Relaxed structures from a DFT study of gaseous ScCl3(NH3); name: amminetrichloroscandium

They can include metastable forms and fragments. An ion may have rearranged or come apart. Learned potentials proposed many of the starting structures.

The neutral form of ScCl3(NH3) (3 Cl, 3 H, 1 N and 1 Sc atoms, singlet), relaxed in ωB97X-D3(BJ):
8
pbc="F F F"
Sc 0.434 -0.512 0.934
Cl 2.304 -1.416 -0.047
Cl 0.688 1.372 2.223
Cl -1.35 -1.895 1.364
N -0.416 0.492 -0.898
H -1.422 0.356 -0.948
H -0.005 0.111 -1.746
H -0.233 1.492 -0.883

The cation of ScCl3(NH3) (3 Cl, 3 H, 1 N and 1 Sc atoms, charge +1, doublet), relaxed in ωB97X-D3(BJ):
8
pbc="F F F"
Sc 0.108 -0.557 0.822
Cl 2.465 -0.783 0.957
Cl 1.081 0.989 2.331
Cl -1.447 -2.086 1.243
N -0.469 0.476 -1.085
H -1.24 1.135 -0.961
H -0.789 -0.183 -1.797
H 0.291 1.01 -1.509

The anion of ScCl3(NH3) (3 Cl, 3 H, 1 N and 1 Sc atoms, charge -1, doublet), relaxed in ωB97X-D3(BJ):
8
pbc="F F F"
Sc -0.103 -0.759 0.889
Cl 1.859 -1.661 -0.3
Cl -0.525 1.381 2.033
Cl -1.314 -2.534 1.99
N -0.023 0.722 -0.969
H -0.805 1.362 -1.006
H 0.089 0.232 -1.847
H 0.821 1.257 -0.791
